Relaxed point defects in OsSSe (P213)

Each is one defect in a periodic cell, named by the atoms that it adds and removes. Nearby atoms may have rearranged, and its site needn't be the most stable one. Unless it was free, the lattice is the bulk crystal's, which may come from another functional.

One interstitial S atom (Os16S17Se16, charge +4), loosely relaxed in r2SCAN:
49
Lattice="5.8091 -5.8091 -5.8091 5.8091 5.8091 -5.8091 5.8091 -5.8091 5.8091" pbc="T T T"
Se 12.378 -0.942 -9.68
Se 9.415 -2.204 -8.067
S 10.261 1.039 -7.72
Se 8.031 -5.083 -6.523
S 6.497 -2.222 -6.49
S 12.329 -2.238 -6.501
Se 7.935 0.71 -6.466
Os 11.649 -0.038 -5.907
Os 8.705 -2.821 -5.797
Se 10.952 -3.591 -5.158
Se 5.153 -3.627 -5.141
S 9.394 -0.687 -5.143
Se 5.132 2.191 -5.132
S 8.171 -3.486 -3.656
Se 12.264 -6.532 -3.629
S 13.82 -3.583 -3.628
Se 6.515 -0.689 -3.594
Se 12.318 -0.705 -3.612
S 8.073 2.2 -3.578
Os 14.502 -5.763 -3.017
Os 8.788 0.048 -2.97
Os 2.966 0.05 -2.962
Os 11.675 -8.76 -2.855
Os 8.758 -5.723 -2.925
Os 5.942 -3.009 -2.855
Os 11.675 -2.961 -2.884
Os 5.874 2.818 -2.877
S 6.548 -5.159 -2.287
Se 9.409 -8.015 -2.209
S 10.983 -5.109 -2.234
Se 3.587 -2.151 -2.206
Se 9.44 -2.171 -2.205
S 5.136 0.679 -2.233
S 6.51 -2.203 -0.655
S 12.309 -2.232 -0.727
Se 8.035 0.705 -0.712
Se 8.232 -5.102 -0.499
Os 5.766 -0.043 -0.068
Os 11.593 -0.046 -0.109
Os 11.559 -5.887 -0.035
Os 8.695 -8.663 0.06
Os 2.868 -2.842 0.05
Os 8.703 -2.833 0.064
S 9.366 -0.67 0.638
S 9.463 -6.579 0.748
Se 5.141 -3.586 0.717
S 3.604 -0.684 0.66
S 8.056 -3.57 2.245
S 5.138 -5.099 3.549

One interstitial S atom (Os16S17Se16, charge +3, atomic moments summing to 0.9 μB), loosely relaxed in r2SCAN:
49
Lattice="5.8091 -5.8091 -5.8091 5.8091 5.8091 -5.8091 5.8091 -5.8091 5.8091" pbc="T T T"
Se 12.416 -0.932 -9.669
Se 9.411 -2.197 -8.064
S 10.279 1.035 -7.758
Se 8.031 -5.078 -6.524
S 6.504 -2.222 -6.494
S 12.328 -2.237 -6.496
Se 7.93 0.719 -6.481
Os 11.639 -0.05 -5.875
Os 8.709 -2.823 -5.791
Se 10.952 -3.597 -5.157
Se 5.147 -3.623 -5.14
S 9.402 -0.681 -5.143
Se 5.133 2.186 -5.129
Se 12.266 -6.537 -3.633
S 13.81 -3.582 -3.629
S 8.169 -3.507 -3.649
Se 6.521 -0.688 -3.601
S 8.069 2.196 -3.578
Os 14.478 -5.761 -3.013
Os 8.785 0.046 -2.962
Os 8.813 -5.742 -2.944
Os 5.921 -2.977 -2.862
Os 11.676 -2.949 -2.888
Os 2.965 0.055 -2.948
Os 5.865 2.824 -2.875
S 6.484 -5.142 -2.272
Se 9.417 -8.015 -2.21
S 10.976 -5.106 -2.237
Se 9.437 -2.179 -2.202
Se 3.583 -2.147 -2.204
S 5.143 0.683 -2.231
S 6.514 -2.204 -0.661
S 12.305 -2.228 -0.725
Se 8.037 0.703 -0.706
Se 8.233 -5.126 -0.521
Os 5.767 -0.048 -0.073
Os 11.588 -0.046 -0.105
Os 11.579 -5.885 -0.039
Os 8.691 -8.669 0.055
Os 2.864 -2.84 0.05
Os 8.705 -2.842 0.065
S 9.377 -0.674 0.647
S 9.461 -6.568 0.745
Se 5.137 -3.593 0.716
S 3.609 -0.682 0.655
Se 6.515 -6.51 2.202
S 8.057 -3.578 2.245
Os 5.861 -2.953 2.952
S 5.137 -5.099 3.558

One interstitial S atom (Os16S17Se16, charge +5, atomic moments summing to 0.9 μB), loosely relaxed in r2SCAN:
49
Lattice="5.8091 -5.8091 -5.8091 5.8091 5.8091 -5.8091 5.8091 -5.8091 5.8091" pbc="T T T"
Se 12.365 -0.947 -9.682
Se 9.409 -2.209 -8.062
S 10.29 1.015 -7.747
Se 8.03 -5.082 -6.522
S 6.494 -2.227 -6.486
S 12.328 -2.237 -6.501
Se 7.939 0.702 -6.458
Os 8.704 -2.821 -5.789
Se 10.951 -3.585 -5.162
Se 5.153 -3.632 -5.143
S 9.387 -0.69 -5.136
Se 5.134 2.187 -5.133
S 8.172 -3.476 -3.651
Se 12.261 -6.531 -3.628
S 13.815 -3.582 -3.63
Se 6.513 -0.693 -3.589
Se 12.311 -0.696 -3.614
S 8.08 2.2 -3.574
Os 14.498 -5.754 -3.003
Os 2.967 0.049 -2.963
Os 8.787 0.048 -2.968
Os 11.674 -8.762 -2.853
Os 8.766 -5.719 -2.929
Os 11.674 -2.958 -2.889
Os 5.88 2.823 -2.879
Os 5.926 -3.035 -2.831
S 6.578 -5.163 -2.289
Se 9.411 -8.013 -2.21
S 10.99 -5.105 -2.235
Se 3.564 -2.152 -2.208
Se 9.44 -2.168 -2.2
S 5.132 0.678 -2.228
S 12.304 -2.242 -0.729
Se 8.034 0.707 -0.71
S 6.511 -2.2 -0.645
Se 8.251 -5.097 -0.497
Os 5.827 -5.819 -0.14
Os 11.594 -0.058 -0.104
Os 5.764 -0.039 -0.067
Os 11.558 -5.891 -0.038
Os 2.87 -2.845 0.044
Os 8.697 -8.662 0.061
Os 8.705 -2.833 0.067
S 3.601 -0.678 0.647
S 9.358 -0.667 0.634
Se 5.151 -3.569 0.713
S 9.461 -6.584 0.755
S 8.056 -3.565 2.249
S 5.138 -5.098 3.543

Os in place of one Se atom (Os17S16Se15, charge +2), loosely relaxed in r2SCAN:
48
Lattice="5.8091 -5.8091 -5.8091 5.8091 5.8091 -5.8091 5.8091 -5.8091 5.8091" pbc="T T T"
Os 8.767 0.042 -8.767
Se 9.4 -2.205 -8.048
Se 8.037 -5.1 -6.502
Se 13.842 -5.114 -6.488
S 12.294 -2.213 -6.485
Se 8.03 0.713 -6.497
S 6.49 3.625 -6.461
Os 11.582 -0.049 -5.857
Os 8.669 -2.838 -5.799
S 9.41 -0.697 -5.158
S 15.233 -6.473 -5.134
Se 10.933 -3.604 -5.144
Se 5.145 2.203 -5.121
Se 6.503 -6.494 -3.583
Se 12.312 -6.505 -3.598
S 8.003 -3.587 -3.632
S 13.863 -3.606 -3.604
Se 6.48 -0.694 -3.598
S 8.036 2.253 -3.576
Os 2.958 0.04 -2.958
Os 8.784 -5.776 -2.932
Os 5.823 -2.939 -2.854
Os 8.821 -0.1 -2.899
Os 5.848 2.86 -2.862
Os 11.563 -2.911 -2.82
Os 9.312 -2.342 -2.313
Se 9.41 -8.014 -2.21
S 5.144 -5.116 -2.234
S 10.948 -5.144 -2.21
Se 3.578 -2.201 -2.222
S 5.148 0.696 -2.235
S 12.294 -8.023 -0.685
Se 8.03 -5.124 -0.684
S 6.469 -2.197 -0.683
Os 11.583 -5.852 -0.053
Os 8.729 -2.816 -0.055
Os 5.778 -0.047 -0.05
Os 8.67 -8.661 0.032
Os 2.863 -2.848 0.042
Os 11.592 -0.034 -0.042
Se 10.928 -9.4 0.685
S 9.394 -6.491 0.67
Se 5.124 -3.605 0.685
S 3.588 -0.682 0.678
Se 6.508 -6.5 2.206
S 8.027 -3.609 2.236
Os 5.845 -2.951 2.945
S 5.161 -5.138 3.596

Os in place of one Se atom (Os17S16Se15, charge +4), loosely relaxed in r2SCAN:
48
Lattice="5.8091 -5.8091 -5.8091 5.8091 5.8091 -5.8091 5.8091 -5.8091 5.8091" pbc="T T T"
Se 12.299 -0.703 -9.387
Os 8.768 0.043 -8.769
Os 11.658 -2.95 -8.662
Se 9.388 -2.211 -8.059
Se 8.05 -5.108 -6.507
Se 13.842 -5.101 -6.487
S 6.483 -2.205 -6.483
S 12.292 -2.209 -6.48
Se 8.031 0.707 -6.499
S 6.493 3.619 -6.461
Os 11.583 -0.047 -5.853
Os 8.665 -2.849 -5.731
S 9.427 -0.678 -5.169
S 15.221 -6.468 -5.139
Se 10.943 -3.606 -5.144
Se 5.139 2.207 -5.119
S 7.951 -3.659 -3.676
Se 12.313 -6.502 -3.594
S 13.868 -3.602 -3.599
Se 6.49 -0.685 -3.597
S 8.036 2.262 -3.582
Os 2.966 0.039 -2.959
Os 11.662 -8.759 -2.857
Os 8.772 -5.736 -2.944
Os 5.892 -2.952 -2.856
Os 8.836 -0.104 -2.9
Os 11.54 -2.911 -2.812
Os 9.28 -2.357 -2.354
Se 9.411 -8.001 -2.21
S 10.957 -5.151 -2.202
S 5.154 -5.124 -2.228
Se 3.571 -2.213 -2.233
S 5.152 0.687 -2.233
Se 8.025 -5.123 -0.682
S 6.454 -2.185 -0.659
Os 11.581 -5.849 -0.051
Os 8.725 -2.798 -0.095
Os 8.669 -8.659 0.038
Os 2.866 -2.847 0.039
Os 5.781 -0.047 -0.048
Os 11.591 -0.036 -0.042
Se 10.914 -9.396 0.683
S 9.396 -6.483 0.671
Se 5.13 -3.603 0.692
S 3.594 -0.682 0.665
Se 6.507 -6.498 2.213
S 8.028 -3.607 2.25
S 5.171 -5.129 3.597

Os in place of one Se atom (Os17S16Se15, charge +1, atomic moments summing to 0.9 μB), loosely relaxed in r2SCAN:
48
Lattice="5.8091 -5.8091 -5.8091 5.8091 5.8091 -5.8091 5.8091 -5.8091 5.8091" pbc="T T T"
Os 8.768 0.039 -8.769
Se 9.408 -2.201 -8.035
Se 8.034 -5.102 -6.503
Se 13.842 -5.108 -6.501
S 12.296 -2.21 -6.489
Se 8.026 0.712 -6.501
S 6.496 3.62 -6.469
Os 11.58 -0.046 -5.858
Os 8.666 -2.84 -5.801
S 15.23 -6.48 -5.132
Se 10.931 -3.604 -5.142
S 9.405 -0.697 -5.149
Se 6.503 -6.502 -3.589
Se 12.312 -6.508 -3.599
S 8.037 -3.589 -3.616
S 13.872 -3.614 -3.61
Se 6.492 -0.701 -3.604
S 8.036 2.246 -3.576
Os 2.957 0.034 -2.956
Os 8.771 -5.785 -2.944
Os 5.829 -2.937 -2.857
Os 8.787 -0.042 -2.927
Os 5.847 2.854 -2.863
Os 11.596 -2.924 -2.833
Os 9.332 -2.339 -2.291
Se 9.415 -8.014 -2.212
S 5.141 -5.115 -2.235
S 10.938 -5.126 -2.211
Se 3.587 -2.203 -2.222
S 5.145 0.694 -2.235
S 12.294 -8.018 -0.683
Se 8.025 -5.118 -0.691
S 6.47 -2.192 -0.69
Os 5.777 -0.042 -0.05
Os 8.674 -8.663 0.033
Os 11.577 -5.848 -0.05
Os 2.865 -2.849 0.039
Os 8.693 -2.815 -0.018
Os 11.591 -0.04 -0.043
Se 10.931 -9.406 0.686
S 9.394 -6.496 0.671
Se 5.124 -3.604 0.692
Se 10.936 -3.598 0.678
S 3.59 -0.687 0.678
Se 6.505 -6.501 2.209
S 8.031 -3.613 2.246
Os 5.848 -2.958 2.956
S 5.153 -5.14 3.591

Os in place of one Se atom (Os17S16Se15, charge +3, atomic moments summing to 1 μB), loosely relaxed in r2SCAN:
48
Lattice="5.8091 -5.8091 -5.8091 5.8091 5.8091 -5.8091 5.8091 -5.8091 5.8091" pbc="T T T"
Se 12.306 -0.694 -9.387
Se 9.392 -2.208 -8.057
Se 8.043 -5.104 -6.504
Se 13.843 -5.108 -6.489
S 12.293 -2.209 -6.483
Se 8.029 0.71 -6.497
S 6.492 3.623 -6.461
Os 11.584 -0.047 -5.854
Os 8.668 -2.843 -5.77
S 9.418 -0.688 -5.164
S 15.227 -6.469 -5.136
Se 10.938 -3.604 -5.145
Se 5.141 2.206 -5.121
S 7.979 -3.622 -3.654
Se 12.311 -6.505 -3.595
S 13.863 -3.605 -3.603
Se 6.486 -0.69 -3.596
S 8.035 2.258 -3.581
Os 14.576 -5.766 -2.959
Os 2.961 0.038 -2.959
Os 8.779 -5.759 -2.939
Os 5.853 -2.946 -2.853
Os 8.831 -0.103 -2.901
Os 5.848 2.857 -2.856
Os 11.551 -2.91 -2.816
Os 9.295 -2.35 -2.333
Se 9.412 -8.008 -2.211
S 5.148 -5.121 -2.23
S 10.953 -5.146 -2.206
Se 3.571 -2.208 -2.23
S 5.149 0.69 -2.233
S 12.293 -8.017 -0.68
Se 8.029 -5.123 -0.685
S 6.46 -2.189 -0.671
Os 11.581 -5.849 -0.051
Os 8.726 -2.805 -0.076
Os 8.669 -8.66 0.033
Os 2.865 -2.847 0.041
Os 5.781 -0.046 -0.047
Os 11.593 -0.035 -0.037
Se 10.922 -9.397 0.684
S 9.395 -6.488 0.67
Se 5.128 -3.604 0.69
S 3.592 -0.681 0.67
Se 6.507 -6.499 2.21
S 8.029 -3.609 2.242
Os 5.85 -2.953 2.95
S 5.167 -5.136 3.6

Os in place of one S atom (Os17S15Se16, charge +2), loosely relaxed in r2SCAN:
48
Lattice="5.8091 -5.8091 -5.8091 5.8091 5.8091 -5.8091 5.8091 -5.8091 5.8091" pbc="T T T"
Se 12.296 -0.701 -9.433
Se 9.423 -2.191 -8.05
S 10.927 0.672 -8.04
S 12.292 -2.223 -6.495
Se 8.02 0.696 -6.511
S 6.494 3.575 -6.487
Os 11.57 -0.058 -5.882
Os 14.471 -2.863 -5.762
Os 8.619 -2.874 -5.723
S 9.387 -0.667 -5.164
Se 10.939 -3.62 -5.129
Se 5.123 2.187 -5.118
Se 12.306 -6.524 -3.61
S 13.859 -3.598 -3.587
Se 6.484 -0.686 -3.615
Se 12.31 -0.709 -3.614
S 8.035 2.21 -3.594
Os 8.124 -3.455 -3.495
Os 14.568 -5.752 -2.967
Os 8.729 -5.671 -3.01
Os 8.737 0.071 -2.979
Os 5.897 -2.997 -2.887
Os 11.713 -2.971 -2.869
Os 5.866 2.85 -2.865
Se 9.408 -8.049 -2.22
S 10.977 -5.14 -2.239
Se 3.576 -2.185 -2.199
S 5.132 0.689 -2.238
Se 9.503 -2.151 -2.125
S 12.268 -8.027 -0.698
Se 8.016 -5.109 -0.683
S 6.47 -2.221 -0.656
Se 2.188 0.683 -0.717
Se 8.012 0.695 -0.704
Os 11.572 -5.881 -0.064
Os 5.752 -0.059 -0.065
Os 11.564 -0.07 -0.071
Os 2.857 -2.856 0.062
Os 8.675 -2.873 0.093
Se 10.906 -9.448 0.66
S 9.387 -6.513 0.663
Se 5.118 -3.617 0.679
S 3.579 -0.694 0.651
S 9.384 -0.697 0.671
S 8.046 -3.6 2.23
Os 8.751 -5.753 2.842
Os 5.86 -2.962 2.945
S 5.135 -5.131 3.555

Os in place of one S atom (Os17S15Se16, charge +4), loosely relaxed in r2SCAN:
48
Lattice="5.8091 -5.8091 -5.8091 5.8091 5.8091 -5.8091 5.8091 -5.8091 5.8091" pbc="T T T"
Se 12.261 -0.783 -9.339
Se 9.394 -2.207 -8.057
S 10.894 0.66 -7.993
S 12.26 -2.236 -6.48
Se 8.01 0.696 -6.493
S 6.493 3.595 -6.455
Os 11.557 -0.064 -5.868
Os 5.854 -5.77 -5.771
Os 14.437 -2.852 -5.771
Os 8.65 -2.861 -5.718
S 15.189 -6.47 -5.128
Se 10.934 -3.626 -5.113
S 9.394 -0.686 -5.139
Os 7.476 -4.141 -4.136
Se 12.3 -6.512 -3.609
S 13.829 -3.594 -3.563
Se 6.516 -0.696 -3.616
Se 12.302 -0.709 -3.601
S 8.04 2.21 -3.586
Os 8.75 -5.715 -2.977
Os 14.561 -5.759 -2.947
Os 5.886 -2.973 -2.866
Os 11.618 -2.958 -2.855
Os 8.774 0.007 -2.941
Os 5.847 2.815 -2.857
S 5.15 0.657 -2.258
Se 9.387 -8.08 -2.23
S 10.941 -5.13 -2.224
Se 3.558 -2.202 -2.221
Se 9.427 -2.179 -2.186
Se 2.28 0.663 -0.785
S 12.257 -7.984 -0.723
Se 8.008 -5.097 -0.686
S 6.468 -2.208 -0.672
Se 8.022 0.691 -0.692
Os 11.562 -5.863 -0.071
Os 5.76 -0.069 -0.063
Os 8.672 -2.851 0.011
Os 2.859 -2.857 0.052
S 9.366 -6.493 0.636
S 3.622 -0.728 0.644
Se 10.83 -9.358 0.651
Se 5.117 -3.623 0.684
Se 10.926 -3.605 0.678
S 8.051 -3.59 2.212
Os 8.765 -5.767 2.814
Os 5.855 -2.956 2.949
S 5.174 -5.121 3.578

Os in place of one S atom (Os17S15Se16, charge -2), loosely relaxed in r2SCAN:
48
Lattice="5.8091 -5.8091 -5.8091 5.8091 5.8091 -5.8091 5.8091 -5.8091 5.8091" pbc="T T T"
Se 12.343 -0.729 -9.446
Se 9.454 -2.162 -8.043
S 12.31 -2.203 -6.526
Se 8.006 0.718 -6.525
Os 11.567 -0.051 -5.871
Os 14.478 -2.871 -5.76
Os 8.662 -2.84 -5.782
Os 8.655 2.96 -5.757
Se 10.903 -3.626 -5.108
S 9.411 -0.688 -5.131
Se 12.328 -6.535 -3.625
Os 8.084 -3.55 -3.582
S 13.812 -3.622 -3.604
Se 6.519 -0.722 -3.617
Se 12.329 -0.724 -3.63
S 8.033 2.197 -3.6
Os 14.57 -5.751 -2.967
Os 8.762 0.067 -2.951
Os 8.773 -5.769 -2.941
Os 11.698 -2.963 -2.87
Os 5.864 2.857 -2.882
Os 5.838 -2.946 -2.825
Se 9.429 -8.032 -2.191
S 5.098 -5.092 -2.205
S 10.948 -5.124 -2.203
Se 3.585 -2.167 -2.187
Se 9.431 -2.205 -2.22
S 5.11 0.71 -2.22
S 12.302 -8.009 -0.716
Se 8.001 -5.09 -0.714
S 6.491 -2.201 -0.681
S 12.307 -2.218 -0.698
Se 2.193 0.709 -0.723
Se 8.007 0.713 -0.719
Os 11.573 -5.871 -0.058
Os 5.761 -0.054 -0.057
Os 11.577 -0.06 -0.065
Os 8.668 -2.865 0.072
Se 10.906 -9.442 0.704
S 9.402 -6.525 0.686
Se 5.098 -3.627 0.702
Se 10.917 -3.632 0.699
S 3.599 -0.704 0.685
S 9.402 -0.709 0.68
S 8.024 -3.603 2.198
Os 8.744 -5.751 2.849
Os 5.859 -2.966 2.942
S 5.114 -5.115 3.584

Os in place of one S atom (Os17S15Se16, charge +1, atomic moments summing to 0.9 μB), loosely relaxed in r2SCAN:
48
Lattice="5.8091 -5.8091 -5.8091 5.8091 5.8091 -5.8091 5.8091 -5.8091 5.8091" pbc="T T T"
Se 12.307 -0.701 -9.433
Se 9.423 -2.187 -8.056
S 10.93 0.672 -8.044
S 12.294 -2.222 -6.502
Se 8.017 0.701 -6.511
S 6.492 3.58 -6.491
Os 11.573 -0.058 -5.88
Os 14.471 -2.864 -5.756
Os 8.65 -2.875 -5.749
S 9.396 -0.67 -5.153
Se 10.938 -3.626 -5.124
Se 5.121 2.187 -5.121
Se 12.311 -6.523 -3.609
S 13.85 -3.598 -3.587
Se 6.5 -0.703 -3.618
Se 12.315 -0.712 -3.615
S 8.031 2.214 -3.595
Os 8.092 -3.465 -3.52
Os 14.57 -5.75 -2.966
Os 8.764 -5.725 -2.984
Os 8.757 0.084 -2.969
Os 5.86 -2.986 -2.871
Os 11.706 -2.972 -2.866
Os 5.863 2.855 -2.872
Se 9.407 -8.045 -2.216
S 10.967 -5.135 -2.233
Se 3.567 -2.177 -2.195
Se 9.468 -2.153 -2.152
S 5.133 0.688 -2.239
S 12.284 -8.031 -0.687
Se 8.02 -5.106 -0.695
S 6.472 -2.22 -0.657
Se 2.188 0.691 -0.72
Se 8.012 0.701 -0.707
Os 11.574 -5.88 -0.067
Os 5.755 -0.063 -0.064
Os 11.563 -0.066 -0.071
Os 2.853 -2.853 0.057
Os 8.676 -2.872 0.092
Se 10.903 -9.445 0.666
S 9.39 -6.512 0.667
Se 5.116 -3.618 0.684
S 3.581 -0.698 0.665
S 9.385 -0.697 0.672
S 8.037 -3.601 2.221
Os 8.751 -5.749 2.845
Os 5.859 -2.959 2.951
S 5.135 -5.125 3.559

Os in place of one S atom (Os17S15Se16, charge +3, atomic moments summing to 0.9 μB), loosely relaxed in r2SCAN:
48
Lattice="5.8091 -5.8091 -5.8091 5.8091 5.8091 -5.8091 5.8091 -5.8091 5.8091" pbc="T T T"
Se 12.282 -0.767 -9.346
Se 9.394 -2.207 -8.066
S 10.897 0.664 -7.99
S 12.27 -2.229 -6.48
Se 8.012 0.702 -6.499
S 6.476 3.595 -6.474
Os 11.56 -0.06 -5.862
Os 5.85 -5.774 -5.773
Os 14.447 -2.852 -5.768
Os 8.67 -2.835 -5.73
Se 10.94 -3.622 -5.114
S 9.396 -0.669 -5.143
Os 7.546 -4.073 -4.069
Se 12.309 -6.521 -3.607
S 13.825 -3.596 -3.568
Se 6.509 -0.694 -3.611
Se 12.297 -0.717 -3.591
S 8.038 2.198 -3.585
Os 14.566 -5.76 -2.954
Os 8.777 -5.725 -2.963
Os 8.756 0.029 -2.966
Os 11.639 -2.976 -2.871
Os 5.848 2.823 -2.856
Os 5.871 -2.96 -2.84
Se 9.299 -2.3 -2.317
S 5.147 0.666 -2.251
Se 9.387 -8.073 -2.228
S 10.963 -5.127 -2.226
Se 3.548 -2.204 -2.218
Se 2.273 0.68 -0.767
S 12.263 -7.981 -0.72
Se 8.014 -5.098 -0.68
S 6.467 -2.212 -0.654
Se 8.031 0.691 -0.704
Os 11.566 -5.859 -0.069
Os 5.768 -0.069 -0.058
Os 8.654 -2.867 0.034
Os 2.856 -2.855 0.055
S 9.371 -6.496 0.648
S 3.625 -0.727 0.647
Se 10.849 -9.365 0.667
Se 5.113 -3.621 0.692
Se 10.917 -3.598 0.675
S 9.381 -0.684 0.664
S 8.044 -3.593 2.207
Os 8.762 -5.767 2.824
Os 5.855 -2.959 2.953
S 5.15 -5.133 3.579

Os in place of one S atom (Os17S15Se16, charge -1, atomic moments summing to 1.2 μB), loosely relaxed in r2SCAN:
48
Lattice="5.8091 -5.8091 -5.8091 5.8091 5.8091 -5.8091 5.8091 -5.8091 5.8091" pbc="T T T"
Se 12.325 -0.72 -9.442
Se 9.441 -2.172 -8.046
S 12.305 -2.21 -6.519
Se 8.009 0.711 -6.523
Os 11.571 -0.052 -5.877
Os 14.473 -2.871 -5.755
Os 8.659 -2.845 -5.775
Os 8.656 2.956 -5.758
Se 10.915 -3.626 -5.114
S 9.408 -0.683 -5.136
Se 12.324 -6.533 -3.621
S 13.83 -3.612 -3.596
Se 6.515 -0.717 -3.625
Se 12.329 -0.719 -3.628
S 8.026 2.2 -3.603
Os 8.085 -3.514 -3.531
Os 8.772 -5.766 -2.952
Os 14.573 -5.75 -2.967
Os 8.765 0.076 -2.962
Os 5.836 -2.959 -2.86
Os 11.704 -2.965 -2.867
Os 5.863 2.854 -2.879
Se 9.426 -8.042 -2.196
S 5.112 -5.11 -2.219
S 10.952 -5.125 -2.213
Se 3.567 -2.169 -2.19
Se 9.46 -2.178 -2.179
S 5.114 0.702 -2.223
S 12.3 -8.015 -0.709
Se 8.01 -5.095 -0.709
S 6.482 -2.208 -0.674
S 12.307 -2.22 -0.693
Se 2.191 0.708 -0.719
Se 8.006 0.708 -0.717
Os 11.574 -5.872 -0.064
Os 5.757 -0.057 -0.057
Os 11.571 -0.061 -0.065
Os 8.669 -2.863 0.08
Se 10.901 -9.443 0.687
S 9.403 -6.523 0.678
Se 5.103 -3.626 0.697
Se 10.917 -3.63 0.695
S 3.589 -0.704 0.678
S 9.397 -0.704 0.678
S 8.025 -3.605 2.203
Os 8.747 -5.751 2.848
Os 5.859 -2.966 2.944
S 5.121 -5.118 3.576

Se in place of one Os atom (Os15S16Se17, charge +2), loosely relaxed in r2SCAN:
48
Lattice="5.8091 -5.8091 -5.8091 5.8091 5.8091 -5.8091 5.8091 -5.8091 5.8091" pbc="T T T"
Se 12.357 -0.757 -9.287
Os 8.759 0.05 -8.753
Se 9.405 -2.206 -8.018
Se 13.838 -5.102 -6.5
S 12.283 -2.228 -6.471
Se 8.04 0.675 -6.488
S 6.552 3.4 -6.527
Os 11.574 -0.054 -5.873
Os 8.679 -2.857 -5.76
S 15.026 -6.552 -5.052
Se 10.933 -3.608 -5.127
S 9.39 -0.69 -5.14
Se 5.107 2.186 -5.106
Se 12.289 -6.487 -3.59
S 8.047 -3.594 -3.578
S 13.849 -3.591 -3.573
Se 6.506 -0.705 -3.602
Se 12.31 -0.699 -3.596
S 8.047 2.212 -3.583
Os 8.763 -5.762 -2.96
Os 8.767 0.058 -2.969
Os 5.852 -2.954 -2.864
Os 11.666 -2.962 -2.858
Os 5.854 2.841 -2.854
Se 9.402 -8.007 -2.219
S 5.136 -5.117 -2.235
S 10.945 -5.119 -2.231
Se 3.598 -2.203 -2.226
Se 9.404 -2.198 -2.217
S 5.155 0.675 -2.248
Se 2.35 0.75 -0.751
S 12.309 -8.02 -0.707
Se 8.028 -5.109 -0.698
S 6.482 -2.213 -0.68
Os 11.574 -5.867 -0.055
Os 5.762 -0.054 -0.058
Se 11.558 -0.069 -0.062
Os 2.87 -2.867 0.039
Os 8.657 -2.85 0.05
Os 8.665 -8.66 0.053
Se 10.891 -9.281 0.716
S 9.381 -6.479 0.657
Se 5.139 -3.602 0.655
S 3.582 -0.698 0.661
S 8.04 -3.585 2.222
Os 8.763 -5.751 2.834
Os 5.856 -2.931 2.929
S 5.093 -5.035 3.407

Se in place of one Os atom (Os15S16Se17, charge +4, atomic moments summing to 1.8 μB), loosely relaxed in r2SCAN:
48
Lattice="5.8091 -5.8091 -5.8091 5.8091 5.8091 -5.8091 5.8091 -5.8091 5.8091" pbc="T T T"
Se 12.364 -0.756 -9.272
Os 8.764 0.049 -8.753
Se 9.407 -2.213 -8.026
S 6.583 3.35 -6.55
Se 13.833 -5.109 -6.502
S 6.509 -2.217 -6.51
S 12.283 -2.224 -6.468
Se 8.043 0.66 -6.482
Os 11.576 -0.054 -5.876
Os 8.669 -2.862 -5.76
Os 14.473 -2.86 -5.758
Se 10.939 -3.609 -5.125
S 9.395 -0.69 -5.141
S 15.003 -6.55 -5.046
Se 12.281 -6.486 -3.587
S 8.054 -3.592 -3.582
S 13.855 -3.593 -3.569
Se 6.509 -0.702 -3.603
Se 12.313 -0.696 -3.605
S 8.054 2.214 -3.579
Os 8.761 -5.754 -2.971
Os 8.772 0.05 -2.96
Os 11.665 -8.749 -2.862
Os 5.855 -2.969 -2.872
Os 5.857 2.843 -2.866
Os 11.671 -2.955 -2.842
S 5.16 0.673 -2.254
Se 9.396 -8.009 -2.22
S 5.132 -5.126 -2.227
S 10.938 -5.127 -2.229
Se 3.596 -2.203 -2.232
Se 9.4 -2.2 -2.216
Se 2.355 0.753 -0.755
Se 8.029 -5.108 -0.697
S 6.473 -2.205 -0.684
Os 11.57 -5.873 -0.054
Os 5.758 -0.052 -0.061
Se 11.553 -0.046 -0.053
Os 2.868 -2.851 0.042
Os 8.664 -2.84 0.051
Se 5.142 -3.605 0.649
Se 10.872 -9.24 0.735
S 9.374 -6.47 0.657
Se 10.915 -3.611 0.699
S 3.589 -0.686 0.664
S 8.045 -3.583 2.226
Os 8.755 -5.755 2.838
S 5.082 -5.033 3.384

Se in place of one Os atom (Os15S16Se17, charge +5, atomic moments summing to 0.9 μB), loosely relaxed in r2SCAN:
48
Lattice="5.8091 -5.8091 -5.8091 5.8091 5.8091 -5.8091 5.8091 -5.8091 5.8091" pbc="T T T"
Se 12.373 -0.761 -9.251
Os 8.775 0.048 -8.755
Se 9.406 -2.217 -8.028
S 6.588 3.351 -6.555
Se 13.83 -5.107 -6.502
S 6.504 -2.214 -6.504
S 12.282 -2.227 -6.464
Se 8.043 0.657 -6.48
Os 11.577 -0.053 -5.88
Os 8.657 -2.868 -5.76
Os 14.472 -2.86 -5.757
Se 10.937 -3.609 -5.124
S 9.395 -0.695 -5.147
S 14.983 -6.552 -5.04
Se 12.275 -6.488 -3.583
S 8.053 -3.59 -3.582
S 13.857 -3.593 -3.567
Se 6.507 -0.699 -3.603
Se 12.316 -0.705 -3.611
S 8.054 2.22 -3.579
Os 8.756 -5.753 -2.978
Os 8.778 0.049 -2.955
Os 11.664 -8.76 -2.853
Os 5.857 -2.969 -2.872
Os 5.856 2.848 -2.873
Os 11.672 -2.957 -2.844
S 5.164 0.673 -2.254
Se 9.394 -8.014 -2.218
S 5.131 -5.12 -2.22
S 10.937 -5.131 -2.225
Se 3.595 -2.206 -2.234
Se 9.403 -2.201 -2.218
Se 2.367 0.754 -0.76
Se 8.029 -5.105 -0.693
S 6.472 -2.202 -0.685
Os 11.571 -5.872 -0.054
Os 5.754 -0.051 -0.06
Os 2.868 -2.851 0.041
Se 11.564 -0.042 -0.049
Os 8.671 -2.83 0.051
Se 5.143 -3.601 0.643
Se 10.869 -9.24 0.739
S 9.375 -6.466 0.656
Se 10.92 -3.609 0.693
S 3.592 -0.69 0.666
S 8.048 -3.584 2.229
Os 8.748 -5.759 2.838
S 5.07 -5.025 3.352
